Relaxed structures from a DFT study of interstitial H near the interface of SiO2 on Si(110)

They can include metastable forms and reference structures, such as a clean host or a free molecule. Learned potentials proposed many of the starting structures, and made any amorphous part.

A periodic cell (H7O73Si152, net moment 1 μB), relaxed in r2SCAN:
232
Lattice="10.8886 0 0 0 11.5491 0 -0.1241 0.8352 31.0585" pbc="T T T"
Si 1.529 4.105 0.529
Si 1.508 0.324 0.605
Si 7.932 2.166 0.623
Si 7.965 6.089 0.639
Si 2.872 6.054 0.676
Si 1.442 7.906 0.668
Si 2.73 9.876 0.698
Si 6.636 0.216 0.833
Si 2.912 2.207 0.762
Si 6.677 4.14 0.843
Si 8.078 9.934 0.803
Si 6.695 8.044 0.855
Si 9.509 2.207 2.427
Si 0.036 4.123 2.428
Si 9.526 6.047 2.447
Si 0.02 0.305 2.485
Si 0.001 7.965 2.547
Si 9.549 9.916 2.616
Si 4.075 6.05 2.694
Si 3.998 9.891 2.687
Si 5.351 0.257 2.761
Si 4.057 2.214 2.785
Si 5.404 4.127 2.776
Si 5.388 8.002 2.771
Si 8.189 2.203 4.443
Si 1.298 0.289 4.499
Si 1.292 4.134 4.468
Si 8.193 6.049 4.452
Si 1.303 7.972 4.527
Si 6.822 0.278 4.572
Si 2.641 2.213 4.613
Si 6.84 4.128 4.59
Si 2.658 6.051 4.552
Si 6.834 7.978 4.594
Si 2.641 9.905 4.574
Si 8.186 9.907 4.551
Si 10.859 0.282 6.447
Si 9.503 2.203 6.411
Si 10.853 4.133 6.419
Si 9.501 6.058 6.422
Si 5.428 0.284 6.474
Si 4.061 2.21 6.489
Si 5.436 4.13 6.481
Si 4.062 6.05 6.454
Si 5.429 7.977 6.486
Si 10.859 7.976 6.466
Si 4.059 9.906 6.464
Si 9.51 9.905 6.486
Si 8.138 2.206 8.344
Si 1.339 4.131 8.349
Si 1.347 0.28 8.37
Si 6.776 0.282 8.399
Si 2.703 2.208 8.404
Si 6.78 4.131 8.401
Si 2.707 6.053 8.38
Si 8.135 6.059 8.353
Si 1.348 7.978 8.383
Si 6.773 7.981 8.415
Si 2.71 9.904 8.398
Si 8.134 9.905 8.396
Si -0.021 0.279 10.294
Si 5.419 0.281 10.323
Si 4.056 2.206 10.328
Si 9.505 2.203 10.266
Si -0.028 4.135 10.272
Si 5.418 4.13 10.319
Si 4.06 6.057 10.309
Si 9.502 6.062 10.274
Si -0.016 7.982 10.31
Si 5.421 7.982 10.345
Si 4.061 9.904 10.334
Si 9.509 9.902 10.307
Si 2.679 2.207 12.237
Si 8.145 2.199 12.193
Si 1.33 4.141 12.202
Si 6.79 4.13 12.229
Si 2.695 6.064 12.223
Si 8.144 6.062 12.202
Si 8.158 9.901 12.234
Si 1.334 11.82 12.229
Si 6.789 11.818 12.234
Si 1.334 7.989 12.251
Si 6.783 7.99 12.273
Si 2.703 9.907 12.263
Si 4.068 2.189 14.134
Si 9.531 2.189 14.089
Si -0.029 4.129 14.121
Si 5.402 4.127 14.133
Si 4.077 6.079 14.129
Si 9.506 6.069 14.115
Si 5.417 11.829 14.15
Si -0.015 7.983 14.194
Si 5.414 8.003 14.209
Si 4.035 9.912 14.22
Si 9.492 9.897 14.177
Si -0.019 11.812 14.156
Si 8.208 2.223 16.009
Si 1.45 4.109 15.956
Si 6.816 4.139 16.001
Si 2.73 6.051 16.039
Si 8.086 6.097 15.985
Si 2.75 2.164 16.067
Si 8.063 9.938 16.061
Si 1.311 11.844 16.108
Si 6.755 11.887 16.079
Si 1.313 7.962 16.158
Si 6.7 8.013 16.194
Si 2.668 9.896 16.174
H 6.383 2.62 17.713
Si 9.509 5.967 17.812
Si 9.611 2.357 17.929
Si 0.166 4.206 17.857
Si 4.082 5.904 17.957
Si 10.689 7.986 18.002
Si 9.408 9.979 17.96
Si -0.065 11.842 18.049
Si 5.405 11.777 18.029
Si 4 2.126 18.075
Si 5.543 3.944 18.06
Si 5.293 7.896 18.166
Si 3.972 9.924 18.17
O 8.571 2.814 19.132
O 8.61 5.564 19.143
H 3.03 2.143 19.212
O 0.985 4.345 19.299
O 3.159 5.837 19.315
O 8.515 10.092 19.349
O 6.393 11.7 19.347
O 0.852 11.623 19.403
O 6.372 4.244 19.472
O 3.095 10.244 19.547
O 6.106 7.665 19.598
Si 7.968 4.197 19.739
Si 1.924 5.311 20.207
Si 0.289 7.922 20.287
Si 7.416 10.847 20.259
Si 1.746 10.664 20.361
O 1.106 6.591 20.756
O 1.006 9.291 20.781
H 9.851 7.88 20.929
Si 6.115 8.177 21.126
O 6.661 9.701 21.117
O 8.358 4.155 21.281
O 8.085 11.895 21.292
O 2.48 4.492 21.471
O 1.965 11.474 21.732
O 4.629 8.207 21.786
O 6.991 7.202 22.101
O 3.125 2.098 22.39
O 4.956 3.999 22.363
Si 3.364 3.691 22.533
Si 8.763 4.623 22.75
Si 7.712 0.851 22.784
O 6.622 2.036 22.778
O 9.214 6.186 22.83
Si 2.098 0.98 22.947
O 10 3.745 23.276
Si 8.108 7.284 23.291
O 0.728 1.699 23.428
Si 6.098 3.435 23.382
Si 4.446 8.337 23.392
O 9.05 1.298 23.543
O 8.416 8.879 23.452
O 7.387 4.394 23.597
O 7.029 11.188 23.575
O 3.192 9.266 23.76
Si 10.231 2.3 23.972
O 4.138 6.861 24.007
O 5.815 8.946 24.027
O 2.945 4.061 24.063
Si 7.226 9.73 24.196
O 2.69 11.766 24.252
H 0.354 9.211 24.619
O 0.778 10.071 24.612
O 5.36 3.287 24.828
Si 2.378 10.255 24.753
O 7.827 6.859 24.851
Si 3.91 3.804 25.35
Si 3.623 6.7 25.54
O 10.134 2.526 25.582
O 2.019 6.967 25.632
O 7.588 9.934 25.759
O 10.3 7.164 25.908
O 9.087 4.886 26.125
O 4.012 5.236 26.109
Si 8.821 6.482 26.078
H 6.689 0.725 26.289
O 3.278 2.679 26.306
O 2.855 10.011 26.287
O 4.385 7.851 26.371
Si 9.472 3.439 26.743
Si 0.818 7.031 26.71
Si 6.77 10.901 26.786
O 5.299 10.297 26.965
Si 4.073 9.281 27.064
O 8.13 2.804 27.404
O 8.153 7.043 27.435
O 1.377 1.3 27.568
Si 2.656 2.27 27.727
O 0.891 5.74 27.651
O 1.022 8.291 27.688
O 10.48 3.579 28.007
O 7.479 10.87 28.239
O 9.867 12.024 28.343
O 2.183 3.617 28.501
O 9.691 9.421 28.494
O 3.741 1.47 28.628
Si 0.804 4.456 28.604
O 3.857 8.901 28.626
O 7.373 4.956 28.706
Si 0.545 12.118 28.743
O 5.928 2.838 28.847
Si 7.449 3.358 28.767
Si 7.421 6.555 28.783
O 5.913 7.151 28.859
Si 0.364 9.175 28.851
O 1.118 10.61 28.915
Si 8.937 10.803 28.883
Si 4.762 7.999 29.628
Si 4.808 2.051 29.693
O 8.301 2.916 30.087
O 0.568 4.876 30.148
O 8.299 6.985 30.089
O 0.678 1.332 30.169
O 0.478 8.506 30.316
O 3.767 6.998 30.427
O 5.534 0.888 30.549
O 8.863 10.884 30.491
O 5.516 9.002 30.645
H 3.547 10.71 30.614
O 4.013 3.034 30.704
H 5.594 5.037 30.77

A periodic cell (H7O73Si152, charge +1), relaxed in r2SCAN:
232
Lattice="10.8886 0 0 0 11.5491 0 -0.1241 0.8352 31.0585" pbc="T T T"
Si 1.532 4.097 0.535
Si 1.509 0.317 0.604
Si 7.93 2.158 0.624
Si 7.964 6.082 0.636
Si 2.872 6.047 0.677
Si 1.444 7.899 0.663
Si 2.731 9.869 0.696
Si 6.635 0.207 0.831
Si 2.913 2.199 0.766
Si 6.676 4.133 0.841
Si 8.078 9.927 0.801
Si 6.695 8.037 0.853
Si 9.509 2.198 2.426
Si 0.035 4.114 2.43
Si 9.527 6.038 2.443
Si 0.018 0.296 2.483
Si 0.001 7.957 2.543
Si 9.549 9.906 2.616
Si 4.077 6.041 2.695
Si 3.998 9.882 2.686
Si 5.351 0.246 2.76
Si 4.059 2.204 2.787
Si 5.404 4.118 2.774
Si 5.388 7.994 2.77
Si 8.189 2.192 4.44
Si 8.193 6.04 4.447
Si 1.298 0.278 4.496
Si 1.293 4.124 4.468
Si 1.303 7.961 4.523
Si 8.186 9.897 4.549
Si 6.823 0.267 4.57
Si 2.64 2.202 4.613
Si 6.842 4.118 4.586
Si 2.657 6.042 4.552
Si 6.834 7.968 4.592
Si 2.64 9.894 4.571
Si 10.858 0.27 6.444
Si 9.505 2.191 6.406
Si 10.853 4.122 6.418
Si 9.502 6.046 6.416
Si 5.427 0.272 6.471
Si 4.061 2.198 6.488
Si 5.434 4.119 6.473
Si 4.061 6.039 6.454
Si 5.428 7.965 6.482
Si 10.858 7.965 6.463
Si 4.06 9.894 6.46
Si 9.511 9.893 6.483
Si 8.138 2.192 8.337
Si 1.339 4.118 8.348
Si 8.134 6.047 8.344
Si 1.347 0.266 8.367
Si 6.777 0.268 8.394
Si 2.702 2.195 8.402
Si 6.782 4.118 8.389
Si 2.705 6.041 8.38
Si 1.348 7.966 8.38
Si 6.773 7.968 8.411
Si 2.709 9.891 8.394
Si 8.134 9.891 8.393
Si 4.056 2.189 10.327
Si 9.507 2.187 10.257
Si -0.029 4.12 10.272
Si 5.412 4.117 10.299
Si 4.059 6.045 10.311
Si 9.505 6.049 10.26
Si -0.015 7.968 10.308
Si 5.421 7.968 10.341
Si 4.06 9.889 10.33
Si 9.508 9.887 10.304
Si -0.022 11.811 10.29
Si 5.418 11.814 10.316
Si 2.676 2.187 12.236
Si 8.141 2.178 12.179
Si 1.332 4.123 12.202
Si 6.798 4.118 12.194
Si 2.695 6.045 12.23
Si 8.147 6.053 12.185
Si 8.159 9.886 12.234
Si 1.331 11.801 12.226
Si 6.783 11.798 12.23
Si 1.338 7.972 12.251
Si 6.781 7.977 12.271
Si 2.703 9.891 12.261
Si 4.053 2.16 14.144
Si 9.541 2.173 14.063
Si -0.019 4.113 14.128
Si 5.375 4.101 14.078
Si 4.068 6.069 14.148
Si 9.526 6.059 14.084
Si 5.41 11.805 14.147
Si -0.005 7.976 14.196
Si 5.408 7.989 14.206
Si 4.021 9.892 14.228
Si 9.494 9.879 14.175
Si -0.011 11.793 14.163
Si 6.974 4.082 15.764
Si 8.257 2.13 16.012
Si 1.423 4.096 15.996
Si 8.118 6.099 15.961
Si 2.752 2.164 16.095
Si 2.703 6.042 16.058
Si 8.073 9.893 16.063
Si 1.309 11.838 16.126
Si 6.765 11.836 16.061
Si 1.284 7.951 16.19
Si 6.684 7.983 16.193
Si 2.658 9.884 16.192
H 6.022 4.113 17.079
Si 9.464 5.923 17.832
Si 0.141 4.182 17.909
Si 9.605 2.313 17.96
Si 10.657 7.941 18.049
Si 9.4 9.942 17.972
Si 5.468 11.77 18.025
Si 4.022 2.072 18.104
Si 3.925 6.066 18.066
Si -0.068 11.8 18.065
Si 5.297 7.941 18.189
Si 3.977 9.963 18.178
Si 5.165 4.089 18.444
O 8.456 2.747 19.074
O 8.432 5.497 19.06
H 3.075 1.97 19.253
O 0.987 4.334 19.332
O 6.433 11.704 19.35
O 2.916 6.134 19.36
O 8.52 10.074 19.363
O 0.838 11.575 19.419
O 6.294 4.101 19.605
O 6.103 7.665 19.611
O 3.12 10.278 19.558
Si 7.921 4.122 19.747
Si 1.813 5.375 20.273
Si 7.435 10.84 20.281
Si 0.212 7.933 20.353
Si 1.758 10.643 20.383
O 1.067 9.241 20.785
O 0.867 6.532 20.881
H 9.766 8.038 20.967
Si 6.108 8.181 21.146
O 6.654 9.704 21.121
O 8.447 4.115 21.241
O 8.108 11.886 21.307
O 2.519 4.557 21.455
O 1.956 11.464 21.743
O 4.619 8.215 21.791
O 6.983 7.195 22.1
O 3.072 2.123 22.344
O 4.946 3.985 22.342
Si 3.351 3.705 22.528
Si 8.781 4.614 22.731
Si 7.709 0.845 22.796
O 6.61 2.022 22.753
O 9.207 6.182 22.797
Si 2.088 0.988 22.948
O 10.009 3.748 23.29
Si 8.106 7.273 23.291
O 0.712 1.687 23.431
Si 6.09 3.423 23.362
Si 4.437 8.343 23.403
O 7.38 4.388 23.533
O 8.411 8.869 23.451
O 9.032 1.315 23.562
O 7.027 11.177 23.575
O 3.195 9.287 23.765
Si 10.227 2.3 23.991
O 4.121 6.865 24.002
O 5.817 8.937 24.026
O 2.942 4.058 24.059
Si 7.226 9.721 24.205
O 2.711 11.789 24.243
O 0.786 10.119 24.605
H 0.338 9.279 24.731
O 5.361 3.289 24.809
O 7.831 6.835 24.842
Si 2.387 10.282 24.761
Si 3.913 3.802 25.348
Si 3.616 6.7 25.54
O 10.142 2.521 25.596
O 2.012 6.951 25.633
O 7.593 9.927 25.763
O 10.295 7.158 25.907
O 9.085 4.875 26.124
O 4.02 5.236 26.1
Si 8.82 6.471 26.081
H 6.696 0.718 26.289
O 3.284 2.678 26.303
O 2.859 10.027 26.293
O 4.374 7.856 26.362
Si 0.813 7.027 26.714
Si 9.472 3.433 26.756
Si 6.774 10.897 26.793
O 5.304 10.291 26.965
Si 4.071 9.283 27.068
O 8.129 2.796 27.408
O 8.145 7.037 27.43
O 1.378 1.301 27.565
Si 2.657 2.27 27.726
O 0.879 5.745 27.666
O 1.023 8.298 27.674
O 10.478 3.577 28.018
O 7.482 10.866 28.244
O 9.87 12.022 28.345
O 2.186 3.621 28.494
O 9.694 9.419 28.494
O 3.74 1.469 28.626
Si 0.804 4.454 28.611
O 3.854 8.896 28.627
O 7.374 4.95 28.707
Si 0.548 12.117 28.741
O 5.926 2.833 28.85
Si 7.447 3.352 28.771
Si 7.417 6.549 28.781
Si 0.368 9.174 28.847
O 5.909 7.144 28.856
O 1.122 10.609 28.915
Si 8.941 10.8 28.886
Si 4.76 7.992 29.628
Si 4.806 2.046 29.694
O 8.301 2.908 30.09
O 8.296 6.981 30.086
O 0.683 1.331 30.168
O 0.57 4.867 30.157
O 0.486 8.498 30.308
O 3.766 6.991 30.428
O 5.531 0.882 30.549
O 8.869 10.879 30.494
O 5.515 8.993 30.645
H 3.551 10.703 30.615
O 4.012 3.027 30.707
H 5.59 5.029 30.77

A periodic cell (H7O73Si152, charge +1), relaxed in r2SCAN:
232
Lattice="10.8886 0 0 0 11.5491 0 -0.1241 0.8352 31.0585" pbc="T T T"
Si 1.536 4.081 0.539
Si 1.521 0.321 0.594
Si 7.935 2.165 0.63
Si 7.964 6.086 0.638
Si 2.865 6.04 0.681
Si 1.444 7.901 0.656
Si 2.735 9.868 0.697
Si 6.642 0.215 0.847
Si 2.926 2.197 0.781
Si 6.676 4.137 0.844
Si 6.698 8.045 0.843
Si 8.086 9.937 0.793
Si 9.506 2.2 2.436
Si 0.03 4.114 2.434
Si 9.522 6.041 2.448
Si 0.017 0.298 2.474
Si -0.002 7.958 2.54
Si 9.546 9.908 2.615
Si 4.067 6.046 2.701
Si 3.994 9.886 2.691
Si 5.351 0.248 2.772
Si 4.061 2.206 2.803
Si 5.399 4.124 2.777
Si 5.385 7.998 2.764
Si 1.286 0.282 4.497
Si 8.179 2.196 4.45
Si 1.282 4.128 4.478
Si 8.183 6.044 4.452
Si 1.291 7.966 4.527
Si 6.815 0.27 4.585
Si 2.628 2.206 4.621
Si 6.83 4.123 4.593
Si 2.646 6.046 4.56
Si 6.822 7.971 4.594
Si 2.629 9.899 4.574
Si 8.178 9.899 4.552
Si 10.841 0.275 6.448
Si 9.487 2.197 6.422
Si 10.837 4.127 6.432
Si 9.485 6.052 6.424
Si 5.41 0.278 6.481
Si 4.041 2.203 6.501
Si 5.416 4.123 6.48
Si 4.043 6.044 6.464
Si 5.409 7.971 6.484
Si 10.842 7.97 6.469
Si 4.041 9.9 6.467
Si 9.493 9.898 6.492
Si 8.109 6.053 8.349
Si 1.321 0.274 8.377
Si 6.75 0.277 8.41
Si 2.679 2.201 8.417
Si 8.112 2.201 8.353
Si 1.316 4.125 8.371
Si 6.754 4.124 8.4
Si 2.684 6.046 8.392
Si 1.327 7.972 8.39
Si 6.747 7.974 8.418
Si 2.686 9.899 8.4
Si 8.107 9.898 8.4
Si 4.022 2.201 10.349
Si 9.473 2.199 10.28
Si 5.39 4.122 10.318
Si 10.829 4.127 10.298
Si 4.031 6.047 10.326
Si 9.475 6.056 10.267
Si 5.389 7.976 10.347
Si 10.843 7.975 10.315
Si 4.029 9.899 10.34
Si 9.474 9.894 10.316
Si 5.387 11.825 10.333
Si 10.829 11.822 10.297
Si 8.119 2.192 12.213
Si 1.279 4.134 12.25
Si 6.762 4.124 12.221
Si 2.653 6.046 12.239
Si 8.113 6.059 12.186
Si 8.124 9.897 12.249
Si 1.286 11.819 12.233
Si 6.756 11.817 12.245
Si 2.634 2.201 12.26
Si 1.299 7.975 12.261
Si 6.745 7.982 12.279
Si 2.649 9.909 12.257
Si 9.502 2.176 14.123
Si 5.363 4.104 14.112
Si 9.437 6.074 14.123
Si 4.012 2.188 14.165
Si 10.815 4.122 14.197
Si 4.01 6.047 14.161
Si -0.048 7.973 14.209
Si 5.316 8.003 14.178
Si 3.986 9.924 14.197
Si 9.474 9.89 14.187
Si -0.028 11.81 14.191
Si 5.378 11.831 14.156
Si 7.843 6.133 15.882
Si 8.184 2.167 16.05
Si 6.751 4.073 15.991
Si 1.367 4.084 16.104
Si 2.672 6.037 16.099
Si 8.025 9.892 16.051
Si 1.353 11.837 16.128
Si 6.733 11.845 16.073
Si 2.786 2.19 16.177
Si 1.312 7.986 16.163
Si 6.545 8.054 16.173
Si 2.697 9.896 16.192
H 10.56 5.568 16.575
Si 9.499 6.174 17.428
Si 9.57 2.009 17.988
Si 5.574 4.189 17.992
Si 4.018 5.969 18.021
Si 10.727 8.014 18.034
Si 9.36 9.887 17.951
Si -0.029 11.635 18.024
Si 4.215 2.24 18.114
Si 0.129 3.818 18.085
Si 5.464 11.8 18.054
Si 5.24 7.945 18.214
Si 3.985 9.983 18.212
O 9.469 4.819 18.533
O 6.794 4.43 19.129
H 3.326 2.275 19.314
O 8.595 2.47 19.272
O 3.049 5.814 19.343
O 6.473 11.697 19.35
O 0.974 4.167 19.424
O 8.525 10.021 19.367
O 0.813 11.476 19.425
Si 8.291 4.032 19.535
O 6.126 7.655 19.597
O 3.123 10.266 19.597
Si 1.873 5.24 20.273
Si 0.253 7.869 20.332
Si 7.449 10.81 20.28
Si 1.75 10.589 20.409
O 0.951 6.467 20.767
O 1.091 9.166 20.809
H 9.802 7.913 20.939
O 8.697 4.493 20.989
Si 6.128 8.161 21.138
O 6.639 9.695 21.119
O 8.157 11.819 21.317
O 2.454 4.484 21.547
O 4.641 8.164 21.791
O 1.905 11.422 21.765
O 7.043 7.204 22.088
O 4.947 3.934 22.258
O 3.108 2.045 22.357
Si 3.371 3.628 22.537
Si 8.862 4.705 22.585
O 6.678 2.033 22.673
Si 7.735 0.82 22.781
O 9.294 6.25 22.841
Si 2.079 0.95 22.959
O 9.988 3.715 23.148
Si 6.141 3.441 23.25
O 7.411 4.443 23.263
Si 8.137 7.301 23.305
O 0.725 1.704 23.418
Si 4.446 8.317 23.399
O 8.415 8.9 23.473
O 9.051 1.282 23.562
O 7 11.194 23.577
O 3.196 9.257 23.748
Si 10.223 2.312 23.942
O 4.136 6.841 24.008
O 5.817 8.932 24.021
O 3.021 3.987 24.078
Si 7.212 9.739 24.212
O 2.679 11.749 24.26
O 0.784 10.049 24.621
O 5.487 3.348 24.741
H 0.339 9.208 24.746
O 7.834 6.837 24.842
Si 2.383 10.232 24.763
Si 4.029 3.78 25.341
O 10.138 2.576 25.538
Si 3.649 6.674 25.552
O 2.042 6.915 25.66
O 7.571 9.952 25.769
O 10.312 7.15 25.898
O 9.071 4.882 26.123
O 4.085 5.214 26.098
Si 8.828 6.479 26.082
H 6.624 0.727 26.284
O 3.45 2.637 26.31
O 2.881 9.989 26.286
O 4.41 7.837 26.363
Si 9.478 3.441 26.74
Si 0.824 7.024 26.719
Si 6.757 10.916 26.808
O 5.311 10.269 27.03
Si 4.083 9.253 27.082
O 8.148 2.79 27.408
O 8.158 7.048 27.432
O 1.43 1.308 27.528
Si 2.72 2.267 27.7
O 0.864 5.764 27.696
O 1.021 8.313 27.656
O 10.509 3.562 27.982
O 7.509 10.932 28.235
O 9.911 12.052 28.332
O 2.226 3.638 28.418
O 9.705 9.454 28.489
O 3.756 1.462 28.65
Si 0.829 4.438 28.593
O 3.836 8.847 28.631
O 7.398 4.948 28.695
Si 0.595 12.135 28.713
Si 7.465 3.349 28.773
Si 7.429 6.547 28.782
Si 0.379 9.194 28.833
O 5.942 2.834 28.858
O 5.916 7.127 28.861
O 1.15 10.62 28.89
Si 8.966 10.844 28.879
Si 4.763 7.969 29.636
Si 4.821 2.052 29.71
O 0.738 1.35 30.139
O 8.314 2.912 30.096
O 0.599 4.811 30.149
O 8.305 6.978 30.089
O 0.494 8.515 30.294
O 3.78 6.968 30.448
O 8.881 10.919 30.489
O 5.538 0.888 30.567
O 5.517 8.989 30.634
H 3.559 10.7 30.619
O 4.019 3.039 30.712
H 5.6 5.028 30.766

A periodic cell (H7O73Si152, charge +1), relaxed in r2SCAN:
232
Lattice="10.8886 0 0 0 11.5491 0 -0.1241 0.8352 31.0585" pbc="T T T"
Si 1.526 4.096 0.533
Si 1.502 0.314 0.605
Si 7.925 2.155 0.622
Si 7.959 6.08 0.639
Si 2.867 6.045 0.677
Si 1.438 7.896 0.667
Si 2.724 9.866 0.696
Si 6.628 0.205 0.827
Si 2.906 2.197 0.762
Si 6.672 4.13 0.842
Si 8.07 9.924 0.802
Si 6.689 8.034 0.855
Si 9.504 2.195 2.426
Si 0.029 4.111 2.43
Si 9.521 6.036 2.447
Si 0.013 0.293 2.485
Si -0.005 7.954 2.546
Si 9.543 9.904 2.615
Si 4.071 6.038 2.695
Si 3.992 9.88 2.686
Si 5.345 0.245 2.757
Si 4.053 2.203 2.783
Si 5.399 4.115 2.776
Si 5.382 7.991 2.771
Si 8.184 2.19 4.442
Si 1.293 0.276 4.497
Si 1.287 4.121 4.469
Si 8.188 6.037 4.453
Si 1.298 7.959 4.525
Si 8.18 9.894 4.549
Si 6.818 0.265 4.568
Si 2.634 2.2 4.61
Si 6.836 4.115 4.59
Si 2.652 6.038 4.551
Si 6.829 7.965 4.593
Si 2.634 9.892 4.572
Si 10.853 0.268 6.446
Si 9.498 2.189 6.411
Si 10.847 4.119 6.421
Si 9.495 6.044 6.424
Si 5.422 0.27 6.469
Si 4.056 2.196 6.483
Si 5.43 4.116 6.479
Si 4.057 6.036 6.451
Si 5.422 7.963 6.482
Si 10.853 7.962 6.465
Si 4.055 9.892 6.46
Si 9.505 9.891 6.483
Si 8.13 2.192 8.343
Si 1.344 0.265 8.367
Si 6.77 0.267 8.393
Si 2.699 2.193 8.397
Si 1.336 4.116 8.351
Si 6.773 4.117 8.4
Si 2.704 6.037 8.377
Si 8.128 6.044 8.355
Si 1.346 7.962 8.379
Si 6.767 7.965 8.412
Si 2.705 9.889 8.395
Si 8.127 9.889 8.392
Si 4.051 2.192 10.321
Si 9.499 2.189 10.264
Si -0.033 4.118 10.275
Si 5.414 4.116 10.321
Si 4.055 6.04 10.308
Si 9.5 6.046 10.274
Si -0.018 7.963 10.305
Si 5.416 7.965 10.342
Si 4.054 9.888 10.332
Si 9.509 9.883 10.298
Si -0.03 11.813 10.287
Si 5.412 11.814 10.316
Si 2.67 2.188 12.227
Si 8.141 2.183 12.192
Si 1.32 4.125 12.212
Si 6.789 4.116 12.23
Si 2.688 6.045 12.222
Si 8.148 6.042 12.207
Si 1.327 7.969 12.25
Si 8.161 9.882 12.225
Si 1.318 11.809 12.223
Si 6.795 11.794 12.217
Si 6.784 7.973 12.268
Si 2.684 9.896 12.256
Si 4.09 2.156 14.096
Si 9.518 2.177 14.099
Si 5.404 4.102 14.134
Si 4.072 6.059 14.126
Si 9.497 6.056 14.141
Si 5.432 11.799 14.129
Si -0.03 4.106 14.151
Si -0.028 7.974 14.19
Si 5.386 7.999 14.181
Si 4.018 9.904 14.206
Si 9.49 9.886 14.171
Si -0.021 11.803 14.164
Si 1.55 4.044 15.922
Si 7.957 6.086 15.934
Si 8.191 2.197 16.019
Si 2.727 6.055 16.042
Si 2.838 2.103 16.057
Si 6.752 4.082 16.057
Si 1.3 7.953 16.148
Si 8.068 9.907 16.055
Si 1.336 11.827 16.101
Si 6.763 11.85 16.064
Si 6.634 8.033 16.18
Si 2.683 9.879 16.185
H 10.447 5.205 17.272
Si 9.299 6.191 17.783
Si 9.585 2.254 17.94
Si 0.338 3.923 17.863
Si 4.136 2.175 18.038
Si 5.459 4.118 18.028
Si 4.025 5.984 17.986
Si 10.717 8.015 18.034
Si 9.4 9.972 17.962
Si -0.031 11.796 18.036
Si 5.461 11.787 18.026
Si 5.27 7.942 18.185
Si 3.982 9.972 18.189
O 8.757 5.423 19.1
H 3.188 2.192 19.195
O 8.595 2.712 19.168
O 0.915 4.387 19.307
O 3.054 5.927 19.314
O 6.456 11.706 19.332
O 6.429 4.19 19.372
O 8.548 10.082 19.369
O 0.849 11.604 19.41
O 6.117 7.658 19.591
O 3.108 10.277 19.564
Si 7.999 4.115 19.724
Si 1.883 5.338 20.24
Si 0.259 7.923 20.34
Si 7.442 10.842 20.276
Si 1.752 10.662 20.382
O 1.019 6.566 20.822
O 1.033 9.271 20.78
H 9.809 7.932 20.951
Si 6.113 8.174 21.129
O 6.654 9.699 21.1
O 8.331 4.151 21.268
O 8.106 11.882 21.312
O 2.476 4.475 21.445
O 1.942 11.468 21.749
O 4.625 8.201 21.777
O 6.996 7.196 22.087
O 4.947 3.98 22.338
O 3.106 2.089 22.376
Si 3.356 3.677 22.526
Si 8.745 4.613 22.746
Si 7.709 0.838 22.803
O 6.625 2.028 22.765
O 9.202 6.174 22.811
Si 2.086 0.979 22.964
O 9.976 3.723 23.256
Si 8.105 7.277 23.291
O 0.716 1.7 23.431
Si 6.084 3.421 23.372
Si 4.438 8.332 23.39
O 8.411 8.874 23.443
O 9.039 1.28 23.574
O 7.365 4.392 23.583
O 7.009 11.172 23.57
O 3.196 9.278 23.75
Si 10.219 2.293 23.985
O 2.934 4.058 24.048
O 4.117 6.857 23.994
O 5.817 8.923 24.014
Si 7.221 9.718 24.199
O 2.685 11.766 24.259
O 0.776 10.074 24.596
H 0.33 9.234 24.727
O 5.338 3.27 24.81
O 7.828 6.85 24.845
Si 2.374 10.252 24.757
Si 3.894 3.795 25.343
Si 3.614 6.695 25.534
O 10.136 2.534 25.587
O 2.011 6.959 25.63
O 7.586 9.923 25.757
O 10.295 7.163 25.908
O 9.081 4.883 26.121
O 4.007 5.228 26.094
Si 8.818 6.479 26.082
H 6.693 0.714 26.288
O 3.255 2.675 26.295
O 2.848 9.996 26.287
O 4.383 7.844 26.357
Si 0.813 7.026 26.713
Si 9.465 3.44 26.752
Si 6.766 10.891 26.788
O 5.293 10.29 26.952
Si 4.071 9.27 27.062
O 8.124 2.798 27.402
O 8.144 7.04 27.433
O 1.367 1.294 27.569
Si 2.645 2.265 27.724
O 0.883 5.736 27.654
O 1.02 8.289 27.684
O 10.47 3.579 28.015
O 7.473 10.854 28.241
O 9.859 12.015 28.345
O 2.177 3.613 28.498
O 9.687 9.412 28.493
O 3.738 1.468 28.617
Si 0.799 4.452 28.608
O 3.855 8.888 28.622
O 7.376 4.95 28.706
Si 0.537 12.112 28.745
O 5.921 2.835 28.846
Si 7.444 3.351 28.769
Si 7.416 6.548 28.784
O 5.908 7.139 28.859
Si 0.361 9.168 28.852
O 1.112 10.604 28.918
Si 8.931 10.792 28.884
Si 4.757 7.987 29.629
Si 4.801 2.045 29.688
O 8.296 2.905 30.088
O 8.294 6.98 30.09
O 0.67 1.326 30.171
O 0.565 4.872 30.152
O 0.476 8.495 30.314
O 3.76 6.987 30.427
O 5.527 0.881 30.544
O 8.858 10.871 30.492
O 5.509 8.99 30.646
H 3.544 10.701 30.615
O 4.004 3.023 30.701
H 5.585 5.027 30.772
